Relaxed point defects in V3B2 (P4/mbm)

Each is one defect in a periodic cell, named by the atoms that it adds and removes. Nearby atoms may have rearranged, and its site needn't be the most stable one. Unless it was free, the lattice is the bulk crystal's, which may come from another functional.

One interstitial H atom (B16HV24), relaxed in r2SCAN with the lattice free:
41
Lattice="5.7014 -5.7033 0 -11.4039 -0.0011 0 28.5097 0.0027 -6.0419" pbc="T T T"
V 22.809 -0.005 -6.041
V 18.945 -4.696 -4.54
V 24.649 -4.69 -4.54
V 16.091 -3.872 -4.54
V 21.788 -3.87 -4.54
V 18.129 -1.859 -4.54
V 12.416 -1.846 -4.54
V 15.259 -1.029 -4.54
V 20.971 -1.02 -4.54
H 16.976 -0.465 -4.54
B 9.184 -5.08 -3.025
B 14.887 -5.078 -3.03
B 12.036 -3.49 -3.028
B 17.739 -3.492 -3.028
V 8.554 -2.859 -3.034
V 14.253 -2.859 -3.034
B 5.066 -2.239 -3.011
B 10.771 -2.227 -3.032
B 7.922 -0.641 -3.025
B 13.623 -0.641 -3.031
V 11.405 -0.006 -3.039
V 11.409 -5.697 -2.941
V 1.84 -4.693 -1.513
V 7.542 -4.693 -1.524
V 4.684 -3.874 -1.522
V 10.386 -3.873 -1.515
V 1.019 -1.847 -1.524
V 6.721 -1.846 -1.514
V -1.837 -1.025 -1.524
V 3.865 -1.024 -1.513
V 5.707 -5.697 -0.097
B -2.219 -5.079 -0.007
B 3.483 -5.08 -0.012
B -5.07 -3.492 -0.009
B 0.634 -3.494 -0.01
V -2.853 -2.861 -0.003
V 2.852 -2.86 -0.004
B -6.335 -2.228 -0.006
B -0.636 -2.24 -0.027
B -9.184 -0.642 -0.012
B -3.482 -0.642 -0.007

One interstitial N atom (B32NV48), relaxed in r2SCAN with the lattice free:
81
Lattice="-5.7035 -5.7035 -6.0604 -5.7035 5.7035 -6.0604 5.7035 5.7035 -6.0604" pbc="T T T"
V -5.705 5.693 -18.157
B -6.339 3.464 -15.174
B -3.477 5.059 -15.174
V -5.705 5.693 -15.189
V -6.717 1.818 -13.651
V -4.675 3.832 -13.675
V -1.831 4.68 -13.651
V -3.845 6.723 -13.675
V -5.705 5.693 -12.391
B -6.351 3.445 -12.184
B -3.457 5.046 -12.184
B -7.911 0.621 -12.116
B -2.23 0.623 -12.112
B -5.069 2.214 -12.133
V -8.554 2.848 -12.12
V -2.861 2.844 -12.12
B -0.634 3.486 -12.116
B -2.226 6.329 -12.133
V -2.856 8.537 -12.12
B -0.635 9.168 -12.112
V -7.528 -1.032 -10.613
V -1.845 -1.031 -10.613
V -9.565 1.01 -10.613
V -3.882 1.01 -10.613
V -6.713 1.844 -10.613
V -1.022 1.832 -10.613
V -4.712 3.875 -10.613
V 1.02 3.869 -10.613
V -1.857 4.684 -10.613
N -5.705 5.693 -10.613
V -3.888 6.685 -10.613
V -1.023 7.516 -10.613
V 1.019 9.553 -10.613
B -6.341 -2.235 -9.093
B -3.499 -0.643 -9.11
V -5.705 -0.011 -9.102
B -7.911 0.621 -9.11
B -2.23 0.623 -9.114
B -5.069 2.214 -9.093
B 0.632 2.217 -9.114
V -8.554 2.848 -9.105
V -2.861 2.844 -9.105
B -0.634 3.486 -9.11
B 2.223 5.056 -9.093
V -0.002 5.693 -9.102
B -2.226 6.329 -9.093
B 0.631 7.899 -9.11
V -2.856 8.537 -9.105
B -6.351 3.445 -9.042
B -3.457 5.046 -9.042
V -5.705 5.693 -8.834
V -6.735 -3.854 -7.551
V -4.693 -1.84 -7.574
V -1.862 -1.041 -7.614
V -3.876 1.001 -7.591
V -6.717 1.818 -7.574
V -1.032 1.85 -7.614
V -4.675 3.832 -7.551
V 1.011 3.863 -7.591
V -1.831 4.68 -7.574
V 3.841 4.662 -7.551
V -3.845 6.723 -7.551
V 1.828 6.705 -7.574
B -5.072 -3.486 -6.051
B -3.481 -0.647 -6.072
V -5.705 -0.011 -6.063
B -2.249 0.635 -6.123
B -5.073 2.195 -6.055
B 0.644 2.237 -6.123
V -2.846 2.838 -6.06
B -0.638 3.468 -6.072
B -3.477 5.059 -6.051
B 2.204 5.06 -6.055
V -0.002 5.693 -6.063
V -1.819 -1.004 -4.552
V -3.85 0.997 -4.552
V -0.994 1.807 -4.552
V 1.007 3.837 -4.552
B -2.249 0.635 -2.981
B 0.644 2.237 -2.981
V -2.846 2.838 -3.045

One interstitial F atom (B32FV48), relaxed in r2SCAN with the lattice free:
81
Lattice="-5.7098 -5.7098 -6.0639 -5.7098 5.7098 -6.0639 5.7098 5.7098 -6.0639" pbc="T T T"
V -2.871 2.855 -15.153
B -6.349 3.487 -15.171
B -3.509 5.071 -15.148
V -6.726 1.823 -13.668
V -4.708 3.866 -13.643
V -1.859 4.692 -13.631
V -3.902 6.71 -13.607
B -7.946 0.607 -12.153
B -6.333 3.489 -12.153
V -5.729 0.01 -12.107
V -0.006 0.003 -12.107
B -2.236 0.645 -12.111
B -5.087 2.216 -12.126
V -2.871 2.855 -12.121
B -0.654 3.493 -12.126
B -3.505 5.064 -12.111
V -0.012 5.699 -12.107
B -2.238 6.333 -12.103
B -0.639 9.197 -12.103
V -7.577 -1.012 -10.605
V -1.849 -1.008 -10.605
V -9.625 0.966 -10.605
V -3.88 1.026 -10.605
V -6.692 1.81 -10.605
V -1.028 1.851 -10.605
V -4.714 3.858 -10.605
V 0.95 3.899 -10.605
V -1.861 4.683 -10.605
V -3.892 6.718 -10.605
V -1.024 7.543 -10.605
V 1.011 9.574 -10.605
B -6.371 -2.221 -9.099
B -3.503 -0.624 -9.107
V -5.729 0.01 -9.103
V -0.006 0.003 -9.103
B -7.946 0.607 -9.057
B -2.236 0.645 -9.099
B -5.087 2.216 -9.084
B 0.592 2.22 -9.057
V -2.871 2.855 -9.089
B -6.333 3.489 -9.057
B -0.654 3.493 -9.084
B -3.505 5.064 -9.099
B 2.204 5.102 -9.057
V -0.012 5.699 -9.103
B -2.238 6.333 -9.107
B 0.63 7.93 -9.099
V 2.839 2.855 -8.756
V -6.743 -3.867 -7.58
V -4.725 -1.824 -7.604
V -1.84 -1 -7.604
V -3.882 1.017 -7.58
V -1.033 1.843 -7.567
V -4.708 3.866 -7.567
V -1.859 4.692 -7.58
V -3.902 6.71 -7.604
V 1.827 6.727 -7.567
V -6.726 1.823 -7.543
V 0.984 3.886 -7.543
V 3.87 4.709 -7.543
V -2.871 -2.855 -6.39
B -5.118 -3.49 -6.089
B -3.505 -0.608 -6.089
B -2.232 0.638 -6.062
V -2.871 2.855 -6.057
B -3.509 5.071 -6.062
V -0.026 -0.004 -6.043
B -5.08 2.22 -6.047
B 0.608 2.222 -6.039
V 2.839 2.855 -6.024
B -0.661 3.489 -6.047
B 2.207 5.086 -6.039
F -2.871 -2.855 -4.541
V -1.826 -0.967 -4.541
V -3.875 1.011 -4.541
V -1.043 1.845 -4.541
V 0.992 3.876 -4.541
V 2.839 2.855 -3.059
V -0.026 -0.004 -3.04
B -2.232 0.638 -3.02
B 0.608 2.222 -3.043

One interstitial Li atom (B32LiV48), relaxed in r2SCAN with the lattice free:
81
Lattice="-5.7194 -5.7194 -6.0446 -5.7261 5.7261 -6.0446 5.7194 5.7194 -6.0446" pbc="T T T"
B -6.359 3.514 -15.135
B -3.478 5.123 -15.132
V -6.727 1.874 -13.641
V -4.696 3.905 -13.624
V -1.843 4.687 -13.589
V -3.913 6.758 -13.589
B -7.951 0.65 -12.381
V -5.741 0.012 -12.09
B -2.24 0.645 -12.103
B -5.062 2.254 -12.134
V -8.589 2.86 -12.09
V -2.868 2.871 -12.103
B -6.347 3.539 -12.134
B -0.646 3.509 -12.102
B -3.496 5.105 -12.101
B -2.233 6.368 -12.092
B -0.639 9.234 -12.093
V -7.526 -1.256 -10.592
V -1.857 -1.01 -10.592
Li -7.944 0.657 -10.592
V -3.883 1.037 -10.592
V -9.857 1.075 -10.592
V -1.053 1.864 -10.592
V -6.566 2.035 -10.592
V -4.688 3.913 -10.592
V 1.007 3.894 -10.592
V -1.846 4.716 -10.592
V -3.885 6.755 -10.592
V -1.023 7.578 -10.592
V 1.009 9.61 -10.592
B -6.34 -2.241 -9.057
B -3.51 -0.618 -9.081
V -5.741 0.012 -9.094
V -0.022 0.01 -9.076
B -2.24 0.645 -9.081
B 0.603 2.254 -9.057
V -8.589 2.86 -9.094
V -2.868 2.871 -9.08
B -0.646 3.509 -9.082
B -3.496 5.105 -9.082
B 2.226 5.084 -9.081
V -0.001 5.732 -9.085
B -2.233 6.368 -9.092
B 0.633 7.962 -9.091
B -5.062 2.254 -9.05
B -6.347 3.539 -9.05
B -7.951 0.65 -8.802
V -6.75 -3.875 -7.569
V -4.702 -1.827 -7.569
V -1.848 -1.01 -7.577
V -3.885 1.027 -7.562
V -1.031 1.844 -7.569
V -4.696 3.905 -7.56
V 1.017 3.892 -7.569
V -1.843 4.687 -7.594
V 3.872 4.709 -7.562
V 1.834 6.746 -7.577
V -3.913 6.758 -7.594
V -6.727 1.874 -7.543
B -5.116 -3.465 -6.082
B -3.493 -0.635 -6.058
V -5.72 0.013 -6.054
V -0.004 0.007 -6.059
B -2.23 0.635 -6.058
B 0.634 2.229 -6.057
V -2.865 2.853 -6.063
V 2.857 2.874 -6.054
B -0.621 3.478 -6.082
B -3.478 5.123 -6.052
B 2.209 5.101 -6.058
V 5.698 5.729 -6.063
B -5.087 2.242 -6.048
V -1.838 -1.008 -4.547
V -3.885 1.017 -4.547
V -1.011 1.822 -4.547
V 1.019 3.882 -4.547
V -0.004 0.007 -3.036
B -2.23 0.635 -3.036
B 0.634 2.229 -3.037
V -2.865 2.853 -3.031
V 2.857 2.874 -3.041

One interstitial C atom (B32CV48), relaxed in r2SCAN with the lattice free:
81
Lattice="-5.7049 -5.7049 -6.0625 -5.7049 5.7049 -6.0625 5.7049 5.7049 -6.0625" pbc="T T T"
V -5.707 5.694 -18.16
B -6.341 3.465 -15.179
B -3.477 5.059 -15.179
V -5.707 5.694 -15.198
V -6.719 1.818 -13.656
V -4.674 3.828 -13.683
V -1.83 4.681 -13.656
V -3.841 6.726 -13.683
V -5.707 5.694 -12.425
B -6.351 3.454 -12.186
B -3.466 5.049 -12.186
B -7.912 0.619 -12.119
B -2.231 0.624 -12.116
B -5.072 2.216 -12.138
V -8.555 2.847 -12.126
V -2.859 2.845 -12.126
B -0.632 3.488 -12.119
B -2.228 6.328 -12.138
V -2.858 8.541 -12.126
B -0.636 9.17 -12.116
V -7.53 -1.035 -10.616
V -1.846 -1.031 -10.616
V -9.567 1.009 -10.616
V -3.883 1.013 -10.616
V -6.716 1.846 -10.616
V -1.021 1.833 -10.616
V -4.713 3.876 -10.616
V 1.022 3.871 -10.616
V -1.858 4.684 -10.616
C -5.707 5.694 -10.616
V -3.889 6.688 -10.616
V -1.025 7.517 -10.616
V 1.018 9.555 -10.616
B -6.341 -2.238 -9.095
B -3.501 -0.641 -9.114
V -5.707 -0.011 -9.105
B -7.912 0.619 -9.114
B -2.231 0.624 -9.117
B -5.072 2.216 -9.095
B 0.633 2.218 -9.117
V -8.555 2.847 -9.106
V -2.859 2.845 -9.106
B -0.632 3.488 -9.114
B 2.225 5.06 -9.095
V -0.002 5.694 -9.105
B -2.228 6.328 -9.095
B 0.629 7.9 -9.114
V -2.858 8.541 -9.106
B -6.351 3.454 -9.047
B -3.466 5.049 -9.047
V -5.707 5.694 -8.808
V -4.694 -1.84 -7.576
V -1.867 -1.043 -7.621
V -3.878 1.002 -7.594
V -6.719 1.818 -7.576
V -1.034 1.855 -7.621
V 1.011 3.865 -7.594
V -1.83 4.681 -7.576
V 1.827 6.707 -7.576
V -6.739 -3.85 -7.549
V -4.674 3.828 -7.549
V 3.838 4.662 -7.549
V -3.841 6.726 -7.549
B -5.072 -3.487 -6.053
B -3.48 -0.645 -6.076
V -5.707 -0.011 -6.065
B -2.242 0.634 -6.123
B -5.076 2.195 -6.056
B 0.643 2.229 -6.123
V -2.849 2.838 -6.064
B -0.636 3.467 -6.076
B -3.477 5.059 -6.053
B 2.204 5.064 -6.056
V -0.002 5.694 -6.065
V -1.82 -1.005 -4.554
V -3.85 0.999 -4.554
V -0.995 1.807 -4.554
V 1.008 3.837 -4.554
B -2.242 0.634 -2.984
B 0.643 2.229 -2.984
V -2.849 2.838 -3.044

One interstitial O atom (B32OV48), relaxed in r2SCAN with the lattice free:
81
Lattice="-5.7053 -5.7053 -6.0582 -5.7053 5.7053 -6.0582 5.7053 5.7053 -6.0582" pbc="T T T"
V -2.865 2.865 -15.154
B -6.355 3.501 -15.154
B -3.499 5.07 -15.138
V -6.751 1.86 -13.657
V -4.709 3.876 -13.636
V -1.873 4.679 -13.598
V -3.888 6.721 -13.62
B -7.973 0.647 -12.164
B -5.077 2.255 -12.164
V -0.016 0.003 -12.11
B -2.237 0.641 -12.117
V -2.872 2.847 -12.102
B -6.359 3.487 -12.117
B -0.649 3.479 -12.096
B -3.514 5.075 -12.102
V -0.016 5.708 -12.085
B -2.245 6.342 -12.096
B -0.649 9.206 -12.102
V -7.558 -1.002 -10.599
V -1.867 -1.004 -10.599
O -5.721 0.003 -10.599
V -9.575 1.01 -10.599
V -3.884 1.008 -10.599
V -6.726 1.84 -10.599
V -1.033 1.828 -10.599
V -4.714 3.857 -10.599
V 1.005 3.864 -10.599
V -1.86 4.688 -10.599
V -3.896 6.726 -10.599
V -1.037 7.553 -10.599
V 1.002 9.589 -10.599
V -0.016 0.003 -9.087
B -2.237 0.641 -9.08
B 0.618 2.21 -9.095
V -2.872 2.846 -9.095
B -6.359 3.487 -9.08
B -0.649 3.479 -9.101
B -3.514 5.075 -9.095
B 2.213 5.075 -9.101
V -0.016 5.708 -9.112
B -2.245 6.342 -9.101
B 0.618 7.938 -9.101
B -6.365 -2.249 -9.034
B -3.469 -0.641 -9.034
B -7.973 0.647 -9.034
B -5.077 2.255 -9.034
V -5.721 0.003 -8.805
V -6.733 -3.87 -7.562
V -1.848 -1.009 -7.562
V -1.028 1.836 -7.577
V -4.709 3.876 -7.562
V 1.014 3.851 -7.599
V -1.873 4.679 -7.599
V 3.857 4.696 -7.577
V -3.888 6.721 -7.577
V 1.841 6.738 -7.599
V -4.691 -1.854 -7.54
V -3.864 1.033 -7.54
V -6.751 1.86 -7.54
V -0.016 5.708 -6.334
V -0.016 0.003 -6.052
B 0.622 2.225 -6.059
B -0.66 3.457 -6.105
B -3.499 5.07 -6.059
B 2.236 5.064 -6.105
B -5.087 -3.495 -6.044
V -2.859 -2.853 -6.044
B -3.492 -0.63 -6.038
B -2.223 0.637 -6.044
B -5.088 2.232 -6.038
V -2.865 2.865 -6.044
V 2.828 2.859 -6.044
V -1.841 -1.014 -4.54
V -3.877 1.024 -4.54
V -1.023 1.854 -4.54
V 0.989 3.871 -4.54
V -2.859 -2.853 -3.037
V -0.016 0.003 -3.029
B -2.223 0.637 -3.037
B 0.622 2.225 -3.022
V 2.828 2.859 -3.037
